Relaxed structures: R-3c Ni3C(10-14) on Fm-3m Ir(110)

1 cell of Ni3C(10-14) on 3 of Ir(110), with [1-210] along [1-1-2]; the film is strained by +3.2% and −1.8% in the plane and −0.9% along its normal. The learned potential PET-MAD placed the film on the substrate, for up to three pairs of terminations. DFT then relaxed up to 6 Å on each side of the interface, with the rest of the substrate held and the rest of the film rigid, and the same atoms of each slab alone.

The interface (10 C, 27 Ir and 30 Ni atoms), relaxed in r2SCAN+rVV10:
67
Lattice="2.71 3.8326 0 -5.4201 3.8326 0 0 0 38.4" pbc="T T F"
Ir -5.415 3.831 7.599
Ir -2.705 3.831 7.599
Ir 0.005 3.831 7.599
Ir -1.351 1.916 8.798
Ir -4.061 5.748 8.798
Ir -1.351 5.748 8.798
Ir -5.418 3.832 10.197
Ir -2.708 3.832 10.197
Ir 0.002 3.832 10.197
Ir -1.355 1.916 11.576
Ir 1.355 1.916 11.576
Ir -1.355 5.748 11.576
Ir 0 0 12.897
Ir -2.71 3.833 12.897
Ir 0 3.833 12.897
Ir -1.359 1.916 14.249
Ir 1.353 1.916 14.238
Ir -1.355 5.747 14.25
Ir -2.714 3.826 15.623
Ir 2.705 3.832 15.604
Ir -0.019 3.835 15.652
Ir -1.368 1.908 16.997
Ir 1.335 1.935 16.952
Ir -1.357 5.73 16.99
Ir -2.756 3.865 18.241
Ir -2.678 7.637 18.253
Ir 0.003 3.809 18.375
Ni -1.748 2.079 19.528
Ni -3.971 5.706 19.479
Ni -1.457 4.932 20.164
Ni 2.086 4.131 20.525
Ni -3.646 3.535 20.808
C -1.829 3.292 20.985
C 0.804 1.299 21.127
Ni -0.006 3.009 21.103
Ni -2.253 1.634 21.873
Ni -3.085 5.95 21.873
Ni -1.692 4.033 22.71
Ni 0.147 0.925 22.811
Ni -3.831 2.771 23.498
Ni 0.662 3.35 23.523
C -0.254 4.961 23.508
C -2.939 6.878 23.502
Ni -1.505 2.033 24.307
Ni -3.274 5.207 24.315
Ni 2.64 3.871 25.179
Ni -0.954 4.521 25.176
Ni 0.512 2.566 25.971
C -1.322 2.856 25.969
Ni -3.153 3.141 25.968
C -4.029 4.771 25.967
Ni 1.034 5.01 26.747
Ni -2.564 5.665 26.747
Ni -1.168 3.683 27.633
Ni -4.759 4.353 27.632
Ni -3.294 2.384 28.377
Ni 1.178 2.958 28.379
C 0.292 4.584 28.411
C -2.413 6.51 28.411
Ni -0.968 1.603 29.246
Ni -2.728 4.859 29.248
Ni -0.437 4.201 30.077
Ni -2.29 7.326 30.079
Ni 0.975 2.081 30.697
Ni -2.536 2.863 30.697
C -0.764 2.562 30.812
C -3.562 4.347 30.812

The strained slab of R-3c Ni3C(10-14) alone (10 C and 30 Ni atoms), relaxed in r2SCAN+rVV10:
40
Lattice="2.71 3.8326 0 -5.4201 3.8326 0 0 0 25.6" pbc="T T F"
Ni -2.217 2.108 7.193
Ni -3.654 5.825 7.193
Ni 2.03 4.283 7.926
Ni -1.579 4.93 7.927
C 0.798 1.302 8.524
C -1.888 3.251 8.523
Ni -0.058 2.977 8.63
Ni -3.753 3.5 8.631
Ni 0.458 5.393 9.49
Ni -3.149 6.043 9.491
Ni 0.133 0.903 10.303
Ni -1.734 4.011 10.302
Ni -3.863 2.759 11.121
Ni 0.604 3.326 11.12
C -0.302 4.943 11.103
C -2.979 6.908 11.105
Ni -1.529 2.003 11.897
Ni -3.323 5.21 11.896
Ni 2.604 3.868 12.769
Ni -0.99 4.518 12.767
Ni 0.476 2.563 13.561
C -1.358 2.853 13.559
Ni -3.189 3.138 13.558
C -4.065 4.768 13.557
Ni 0.998 5.006 14.338
Ni -2.601 5.662 14.337
Ni -1.204 3.68 15.223
Ni -4.795 4.35 15.222
Ni -3.331 2.381 15.967
Ni 1.142 2.955 15.97
C 0.256 4.581 16.001
C -2.449 6.507 16.001
Ni -1.004 1.6 16.836
Ni -2.765 4.856 16.838
Ni -0.473 4.198 17.667
Ni -2.326 7.323 17.669
Ni 0.939 2.078 18.287
Ni -2.572 2.86 18.287
C -0.801 2.559 18.402
C -3.598 4.344 18.402

The interface (10 C, 27 Ir and 30 Ni atoms), relaxed in r2SCAN+rVV10:
67
Lattice="2.71 3.8326 0 -5.4201 3.8326 0 0 0 38.4" pbc="T T F"
Ir -5.415 3.831 7.689
Ir -2.705 3.831 7.689
Ir 0.005 3.831 7.689
Ir -1.351 1.916 8.888
Ir -4.061 5.748 8.888
Ir -1.351 5.748 8.888
Ir -5.418 3.832 10.287
Ir -2.708 3.832 10.287
Ir 0.002 3.832 10.287
Ir -1.355 1.916 11.666
Ir 1.355 1.916 11.666
Ir -1.355 5.748 11.666
Ir 0 0 12.987
Ir -2.71 3.833 12.987
Ir 0 3.833 12.987
Ir -1.355 1.916 14.346
Ir -4.064 5.749 14.336
Ir -1.36 5.75 14.353
Ir -0.009 0.007 15.703
Ir -2.708 3.838 15.735
Ir -0.01 3.83 15.729
Ir -4.057 5.743 17.039
Ir -1.391 1.916 17.053
Ir -1.349 5.764 17.061
Ir -0.016 0.031 18.323
Ir 0.073 3.767 18.417
Ir -2.735 3.836 18.51
Ni -1.252 1.819 19.637
Ni -1.679 5.995 19.62
C 0.312 2.728 20.189
C -2.407 4.513 20.399
Ni -4.251 4.902 20.352
Ni -0.566 4.255 20.776
Ni 1.837 3.499 21.03
Ni -2.744 2.888 21.235
Ni -0.332 2.148 22.008
Ni -2.277 5.395 22.092
C 1.938 4.336 22.763
Ni -4.364 4.053 22.852
C -0.783 6.263 22.878
Ni 0.129 4.658 22.973
Ni 1.571 2.686 23.605
Ni -1.99 3.304 23.628
Ni -0.575 1.324 24.478
Ni -1.525 5.829 24.529
C 0.866 2.224 25.288
Ni -0.013 3.852 25.292
C -1.847 4.141 25.29
Ni -3.678 4.426 25.289
Ni -2.208 2.471 26.081
Ni -3.095 6.955 26.081
Ni 0.127 1.784 26.951
Ni -1.675 4.984 26.952
Ni -3.822 3.649 27.73
Ni 0.671 4.253 27.728
C 2.49 3.943 27.754
C -0.212 5.87 27.755
Ni -1.467 2.979 28.483
Ni -3.333 6.09 28.483
Ni -0.009 0.968 29.428
Ni -0.948 5.388 29.428
Ni 0.496 3.444 30.135
Ni -3.114 4.086 30.137
C -1.313 3.743 30.25
C -4 5.692 30.249
Ni -1.693 2.056 30.725
Ni -2.537 6.614 30.722

The strained slab of R-3c Ni3C(10-14) alone (10 C and 30 Ni atoms), relaxed in r2SCAN+rVV10:
40
Lattice="2.71 3.8326 0 -5.4201 3.8326 0 0 0 24" pbc="T T F"
Ni -1.17 1.698 6.553
Ni -2.026 6.238 6.553
C 0.286 2.613 7.021
C -2.402 4.559 7.02
Ni -0.602 4.21 7.169
Ni -4.204 4.865 7.169
Ni -2.771 2.917 7.861
Ni 1.712 3.508 7.862
Ni -0.358 2.212 8.81
Ni -2.238 5.301 8.809
C 1.929 4.365 9.535
C -0.796 6.26 9.534
Ni -4.382 4.047 9.565
Ni 0.11 4.651 9.565
Ni 1.592 2.682 10.334
Ni -2.032 3.308 10.335
Ni -0.608 1.34 11.221
Ni -1.497 5.827 11.221
C 0.859 2.233 11.994
Ni -0.02 3.86 11.997
C -1.855 4.15 11.995
Ni -3.686 4.435 11.994
Ni -2.215 2.479 12.787
Ni -3.103 6.963 12.786
Ni 0.119 1.792 13.656
Ni -1.683 4.993 13.657
Ni -3.829 3.657 14.435
Ni 0.664 4.262 14.433
C 2.482 3.951 14.46
C -0.219 5.879 14.46
Ni -1.474 2.987 15.189
Ni -3.34 6.099 15.189
Ni -0.016 0.976 16.133
Ni -0.956 5.396 16.133
Ni 0.489 3.452 16.84
Ni -3.121 4.094 16.842
C -1.32 3.751 16.955
C -4.007 5.701 16.954
Ni -1.7 2.065 17.43
Ni -2.544 6.623 17.427

The interface (10 C, 27 Ir and 30 Ni atoms), relaxed in r2SCAN+rVV10:
67
Lattice="2.71 3.8326 0 -5.4201 3.8326 0 0 0 38.4" pbc="T T F"
Ir -5.415 3.831 7.487
Ir -2.705 3.831 7.487
Ir 0.005 3.831 7.487
Ir -1.351 1.916 8.686
Ir -4.061 5.748 8.686
Ir -1.351 5.748 8.686
Ir -5.418 3.832 10.085
Ir -2.708 3.832 10.085
Ir 0.002 3.832 10.085
Ir -1.355 1.916 11.464
Ir 1.355 1.916 11.464
Ir -1.355 5.748 11.464
Ir 0 0 12.785
Ir -2.71 3.833 12.785
Ir 0 3.833 12.785
Ir 1.346 1.911 14.14
Ir -1.354 5.758 14.126
Ir -1.359 1.907 14.151
Ir -2.707 3.846 15.473
Ir 0.002 3.84 15.54
Ir 2.7 3.825 15.536
Ir 1.333 1.927 16.84
Ir -1.338 5.743 16.831
Ir -1.371 1.907 16.85
Ir -2.681 3.886 18.064
Ir -2.724 7.579 18.227
Ir -0.063 3.742 18.368
Ni 1.134 1.832 19.602
C -0.74 2.308 19.606
C -3.856 3.771 19.595
Ni -2.618 2.167 19.818
Ni 1.681 4.318 20.452
Ni -2.092 4.643 20.477
Ni -4.241 3.469 21.339
Ni -0.575 2.839 21.351
C 0.899 3.738 22.087
C -1.857 5.597 22.059
Ni -3.674 5.935 22.099
Ni -0.034 5.332 22.154
Ni -0.375 0.802 22.895
Ni -2.2 3.946 22.901
Ni 0.174 3.285 23.776
Ni -1.679 6.447 23.756
C -0.214 1.604 24.556
Ni -2.045 1.889 24.556
C -2.921 3.52 24.555
Ni -3.8 5.147 24.558
Ni 2.135 3.766 25.348
Ni -1.462 4.418 25.347
Ni -0.045 2.457 26.212
Ni -3.67 3.08 26.21
C 1.434 3.346 27.011
Ni 0.529 4.964 26.998
C -1.306 5.223 27.01
Ni -3.132 5.535 26.996
Ni 0.157 0.447 27.808
Ni -1.707 3.56 27.809
Ni 0.671 2.893 28.622
Ni -1.132 6.094 28.622
Ni -1.519 1.487 29.489
Ni -3.246 4.794 29.487
C 0.318 1.21 29.572
C -2.371 3.155 29.573
Ni -0.896 4.032 30.175
Ni -2.729 7.192 30.177
Ni 0.626 2.354 30.916
Ni -3.35 2.482 30.916

The strained slab of R-3c Ni3C(10-14) alone (10 C and 30 Ni atoms), relaxed in r2SCAN+rVV10:
40
Lattice="2.71 3.8326 0 -5.4201 3.8326 0 0 0 25.6" pbc="T T F"
C -0.819 1.905 7.191
C -3.443 3.942 7.191
Ni 0.947 1.584 7.321
Ni -2.551 2.384 7.322
Ni 1.592 4.103 7.937
Ni -2.002 4.769 7.937
Ni -0.607 2.831 8.778
Ni -4.247 3.434 8.778
C 0.842 3.71 9.586
Ni -0.052 5.325 9.62
C -1.882 5.607 9.586
Ni -3.703 5.91 9.621
Ni -0.404 0.766 10.378
Ni -2.231 3.929 10.377
Ni 0.105 3.274 11.259
Ni -1.719 6.449 11.259
C -0.255 1.596 12.042
Ni -2.086 1.881 12.041
C -2.962 3.512 12.04
Ni -3.841 5.139 12.044
Ni 2.094 3.758 12.833
Ni -1.503 4.41 12.832
Ni -0.086 2.449 13.697
Ni -3.712 3.072 13.695
C 1.392 3.339 14.496
Ni 0.488 4.957 14.483
C -1.347 5.215 14.495
Ni -3.173 5.527 14.482
Ni 0.116 0.439 15.294
Ni -1.748 3.552 15.294
Ni 0.63 2.886 16.108
Ni -1.173 6.086 16.107
Ni -1.56 1.479 16.975
Ni -3.288 4.786 16.972
C 0.277 1.203 17.057
C -2.413 3.147 17.058
Ni -0.937 4.025 17.661
Ni -2.771 7.184 17.662
Ni 0.585 2.347 18.401
Ni -3.391 2.475 18.401
